Relaxed structures: Im-3m Mo(110) on I41/amd ZrSiO4(110)

8 cells of Mo(110) on 2 of ZrSiO4(110), with [1-1-1] along [1-1-1]; the film is strained by +1.7% and −1.9% in the plane and +0.0% along its normal. The learned potential PET-MAD placed the film on the substrate, for up to three pairs of terminations. DFT then relaxed up to 6 Å on each side of the interface, with the rest of the substrate held and the rest of the film rigid, and the same atoms of each slab alone.

The interface (Mo48O64Si16Zr16), relaxed in r2SCAN+rVV10:
144
Lattice="5.5484 0 0 0.9175 10.0844 0 0 0 44.8" pbc="T T F"
O 4.196 1.093 6.903
O 4.6 3.938 6.889
O 1.88 6.136 6.903
O 2.284 8.98 6.889
Si 4.391 2.52 7.691
Si 2.075 7.562 7.691
Zr 6.004 5.04 7.934
Zr 3.689 10.082 7.934
O 3.037 2.237 8.634
O 5.733 2.816 8.648
O 0.722 7.279 8.634
O 3.418 7.858 8.648
O 1.321 0.418 9.334
O 1.903 4.628 9.343
O 4.554 5.46 9.334
O 5.136 9.671 9.343
Si 5.547 0.001 10.191
Zr 1.616 2.522 10.163
Si 3.232 5.043 10.191
Zr 4.849 7.564 10.163
O 3.372 3.679 11.046
O 1.057 8.722 11.046
O 5.413 1.362 11.051
O 3.097 6.404 11.051
O 2.636 1.364 11.643
O 0.598 3.677 11.646
O 5.869 6.407 11.643
O 3.831 8.719 11.646
Si 2.774 0 12.511
Zr 4.391 2.521 12.511
Si 0.459 5.042 12.511
Zr 2.075 7.563 12.511
O 4.078 0.438 13.373
O 4.703 4.604 13.373
O 1.763 5.481 13.373
O 2.387 9.646 13.373
O 0.312 2.083 13.985
O 2.921 2.959 13.985
O 3.545 7.125 13.985
O 6.154 8.002 13.985
Zr 0 0 14.847
Si 1.616 2.521 14.847
Zr 3.233 5.042 14.847
Si 4.849 7.563 14.847
O 1.762 1.153 15.708
O 1.471 3.889 15.708
O 4.995 6.195 15.708
O 4.704 8.932 15.708
O 4.537 1.153 16.321
O 4.245 3.889 16.321
O 2.221 6.195 16.321
O 1.929 8.932 16.321
Zr 2.774 0 17.182
Si 4.391 2.521 17.182
Zr 0.459 5.042 17.182
Si 2.075 7.563 17.182
O 3.086 2.083 18.043
O 5.695 2.959 18.043
O 0.771 7.125 18.043
O 3.38 8.002 18.043
O 1.304 0.438 18.656
O 1.929 4.604 18.656
O 4.537 5.481 18.656
O 5.162 9.646 18.656
Si 0 0 19.517
Zr 1.616 2.521 19.517
Si 3.233 5.042 19.517
Zr 4.849 7.563 19.517
O 5.401 1.364 20.381
O 3.385 3.671 20.373
O 3.08 6.413 20.373
O 1.064 8.72 20.381
O 2.623 1.363 20.999
O 0.625 3.677 21.003
O 5.84 6.407 21.003
O 3.842 8.722 20.998
Zr 4.4 2.525 21.849
Zr 2.064 7.559 21.849
Si 2.773 0 21.865
Si 6.007 5.042 21.87
O 4.702 4.571 22.714
O 1.762 5.513 22.714
O 4.043 0.462 22.761
O 2.422 9.623 22.762
O 0.355 2.021 23.294
O 2.97 2.939 23.338
O 3.494 7.145 23.337
O 6.108 8.064 23.294
Zr 5.547 0 24.153
Si 1.631 2.532 24.159
Zr 3.232 5.042 24.198
Si 4.832 7.553 24.158
O 1.401 3.963 24.87
O 5.063 6.123 24.869
O 1.775 1.223 25.149
O 4.684 8.862 25.148
Mo 0.379 1.253 26.905
Mo 3.318 1.378 26.857
Mo 3.134 8.707 26.856
Mo 6.073 8.832 26.906
Mo 1.384 3.886 26.952
Mo 5.065 6.197 26.95
Mo 4.14 3.729 27.079
Mo 2.312 6.355 27.078
Mo 1.402 0 29.081
Mo 4.131 0.001 29.081
Mo 2.295 2.511 29.125
Mo 4.155 7.574 29.125
Mo 5.107 2.515 29.16
Mo 3.224 5.043 29.184
Mo 5.999 5.043 29.186
Mo 1.343 7.57 29.159
Mo 3.226 1.259 31.345
Mo 3.224 8.826 31.345
Mo 0.459 1.249 31.352
Mo 1.379 3.779 31.376
Mo 4.153 3.775 31.371
Mo 2.297 6.31 31.371
Mo 5.07 6.306 31.376
Mo 5.991 8.836 31.352
Mo 1.379 0 33.589
Mo 4.153 0 33.589
Mo 2.302 2.522 33.589
Mo 5.076 2.522 33.589
Mo 3.225 5.043 33.589
Mo 5.999 5.043 33.589
Mo 1.373 7.564 33.589
Mo 4.148 7.564 33.589
Mo 0.457 1.26 35.814
Mo 3.231 1.26 35.814
Mo 1.38 3.781 35.814
Mo 4.154 3.781 35.814
Mo 2.303 6.302 35.814
Mo 5.077 6.302 35.814
Mo 3.226 8.823 35.814
Mo 6 8.823 35.814
Mo 1.383 0.002 37.936
Mo 4.157 0.002 37.936
Mo 2.306 2.523 37.936
Mo 5.08 2.523 37.936
Mo 3.229 5.044 37.936
Mo 6.003 5.044 37.936
Mo 1.378 7.565 37.936
Mo 4.152 7.565 37.936

The strained slab of Im-3m Mo(110) alone (Mo48), relaxed in r2SCAN+rVV10:
48
Lattice="5.5484 0 0 0.9175 10.0844 0 0 0 24" pbc="T T F"
Mo 0.438 1.266 6.523
Mo 3.21 1.266 6.524
Mo 1.359 3.787 6.524
Mo 4.136 3.787 6.523
Mo 2.285 6.309 6.523
Mo 5.055 6.308 6.524
Mo 3.204 8.829 6.523
Mo 5.982 8.83 6.524
Mo 1.363 0.006 8.643
Mo 4.137 0.005 8.642
Mo 2.286 2.527 8.642
Mo 5.06 2.527 8.643
Mo 3.208 5.048 8.643
Mo 5.983 5.048 8.642
Mo 1.357 7.569 8.642
Mo 4.131 7.569 8.643
Mo 0.436 1.266 10.876
Mo 3.211 1.266 10.876
Mo 1.359 3.787 10.876
Mo 4.134 3.787 10.876
Mo 2.283 6.308 10.876
Mo 5.057 6.308 10.876
Mo 3.205 8.829 10.876
Mo 5.98 8.829 10.876
Mo 1.362 0.006 13.107
Mo 4.136 0.006 13.107
Mo 2.285 2.527 13.107
Mo 5.059 2.527 13.107
Mo 3.208 5.048 13.107
Mo 5.982 5.048 13.107
Mo 1.357 7.569 13.107
Mo 4.131 7.569 13.107
Mo 0.441 1.265 15.332
Mo 3.215 1.265 15.332
Mo 1.363 3.786 15.332
Mo 4.138 3.786 15.332
Mo 2.286 6.308 15.332
Mo 5.061 6.308 15.332
Mo 3.209 8.829 15.332
Mo 5.984 8.829 15.332
Mo 1.366 0.007 17.454
Mo 4.141 0.007 17.454
Mo 2.289 2.528 17.454
Mo 5.064 2.528 17.454
Mo 3.212 5.049 17.454
Mo 5.987 5.049 17.454
Mo 1.361 7.57 17.454
Mo 4.135 7.57 17.454
